Relaxed structures from a DFT study of a vacancy of N next to interstitial H in AlN (P63mc)

They can include metastable forms, forms that only their symmetry keeps from distorting, and reference structures, such as a clean host or a free molecule. Many lattices were held, and may come from another functional. Learned potentials proposed many of the starting structures, and made any amorphous part.

A supercell with the defect (80 Al, 1 H and 79 N atoms, charge -2), relaxed in r2SCAN:
160
Lattice="-12.4285 0 0 6.2142 -5.3817 9.9579 -1.5536 13.4542 0" pbc="T T T"
Al -9.36 1.793 0.009
Al -1.552 4.433 0.018
Al -3.102 7.157 0
Al -12.472 12.582 0.009
Al -9.311 12.568 0
Al -6.111 12.626 0.005
Al -2.941 1.678 0.069
Al -0.134 1.813 0.144
H -2.933 0.106 0.494
N -10.863 -0.891 1.911
N -7.761 -0.896 1.901
N -4.658 -0.894 1.923
N -1.515 -0.917 1.921
N -9.302 1.794 1.91
N -6.223 1.797 1.907
N -10.861 4.5 1.896
N -7.765 4.48 1.892
N -4.662 4.498 1.903
N -1.545 4.491 1.924
N -9.314 7.179 1.882
N -6.21 7.178 1.887
N -3.106 7.177 1.902
N -0.001 7.18 1.885
N -10.875 9.869 1.887
N -7.762 9.868 1.885
N -4.662 9.858 1.902
N -1.552 9.866 1.897
N -3.158 1.852 2.023
N 0.101 1.848 2.054
Al -1.538 0.93 2.389
Al -10.837 0.897 2.537
Al -7.759 0.897 2.493
Al -4.664 0.905 2.511
Al -9.319 3.586 2.489
Al -6.207 3.586 2.49
Al -3.111 3.611 2.526
Al 0.022 3.618 2.539
Al -10.875 6.286 2.464
Al -7.758 6.274 2.464
Al -4.662 6.284 2.488
Al -1.551 6.284 2.49
Al -9.316 8.976 2.462
Al -6.215 8.972 2.485
Al -3.108 8.976 2.489
Al -0.003 8.972 2.474
Al -10.869 11.664 2.481
Al -7.756 11.661 2.483
Al -4.634 11.674 2.478
Al -1.547 11.667 2.491
N -7.748 6.267 4.348
N 1.539 6.273 4.348
N -9.324 8.959 4.349
N -9.312 -1.797 4.375
N -6.219 -1.808 4.389
N -3.108 -1.802 4.393
N 0.013 -1.8 4.399
N -7.763 0.892 4.398
N -4.675 0.887 4.42
N -1.548 0.898 4.375
N 1.58 0.88 4.433
N -9.317 3.585 4.39
N -6.211 3.587 4.395
N -3.107 3.617 4.429
N 0 3.612 4.43
N -4.663 6.286 4.393
N -1.556 6.291 4.39
N -6.226 8.967 4.386
N -3.114 8.971 4.391
N -0.005 8.967 4.367
Al -3.099 1.792 4.949
Al -9.32 7.152 4.907
Al -7.765 -0.907 4.983
Al -4.665 -0.911 4.981
Al -1.55 -0.89 4.956
Al 1.566 -0.914 4.994
Al -9.31 1.791 4.996
Al -6.215 1.791 4.992
Al 0.001 1.789 4.954
Al -7.766 4.488 4.979
Al -4.665 4.494 4.993
Al -1.551 4.503 5.003
Al 1.561 4.492 4.986
Al -6.222 7.179 4.981
Al -3.108 7.18 4.986
Al 0.005 7.18 4.974
Al -7.79 9.851 4.989
Al -4.673 9.864 4.985
Al -1.553 9.864 4.979
Al 1.556 9.859 4.954
N -9.32 7.077 6.744
N 3.094 -3.591 6.822
N -6.266 -3.62 6.883
N -3.136 -3.601 6.889
N -0.014 -3.595 6.869
N -7.77 -0.91 6.88
N -4.673 -0.915 6.882
N -1.559 -0.907 6.871
N 1.56 -0.916 6.89
N -6.219 1.791 6.892
N -3.109 1.794 6.872
N 0.002 1.782 6.872
N 3.115 1.785 6.891
N -7.765 4.476 6.878
N -4.669 4.491 6.892
N -1.552 4.495 6.899
N 1.555 4.463 6.868
N -6.225 7.177 6.879
N -3.11 7.174 6.886
N 0.004 7.176 6.862
Al -6.23 -1.831 7.486
Al -3.115 -1.803 7.467
Al -0.002 -1.806 7.466
Al 3.114 -1.835 7.48
Al -7.768 0.876 7.482
Al -4.661 0.887 7.46
Al -1.554 0.89 7.452
Al 1.556 0.881 7.464
Al -6.221 3.588 7.476
Al -3.108 3.591 7.464
Al 0.005 3.579 7.463
Al 3.107 3.584 7.472
Al -7.792 6.283 7.465
Al -4.672 6.291 7.479
Al -1.538 6.296 7.49
Al 1.564 6.271 7.465
Al 3.032 8.835 7.5
Al -6.268 8.971 7.503
Al -3.119 8.972 7.475
Al 0.014 8.976 7.483
N 1.511 -4.425 9.342
N 1.53 6.173 9.327
N -4.728 -4.458 9.403
N -1.584 -4.473 9.373
N -6.197 -1.784 9.375
N -3.11 -1.793 9.369
N -0.009 -1.786 9.367
N 3.124 -1.844 9.37
N -4.659 0.906 9.363
N -1.558 0.892 9.359
N 1.561 0.873 9.368
N 4.662 0.871 9.379
N -6.229 3.6 9.372
N -3.108 3.603 9.365
N -0.008 3.558 9.363
N 3.112 3.565 9.37
N -7.806 6.316 9.361
N -4.675 6.3 9.377
N -1.529 6.308 9.383
Al -6.223 1.795 9.948
Al -3.104 1.803 9.942
Al 0.004 1.775 9.946
Al -4.669 4.501 9.949
Al -1.536 4.507 9.943
Al 2.998 7.346 9.867
Al -0.006 -3.581 9.956
Al -4.662 -0.897 9.955
Al -1.557 -0.902 9.952
Al 1.574 -0.939 9.954
Al 1.55 4.456 9.955
Al 4.634 4.521 9.956
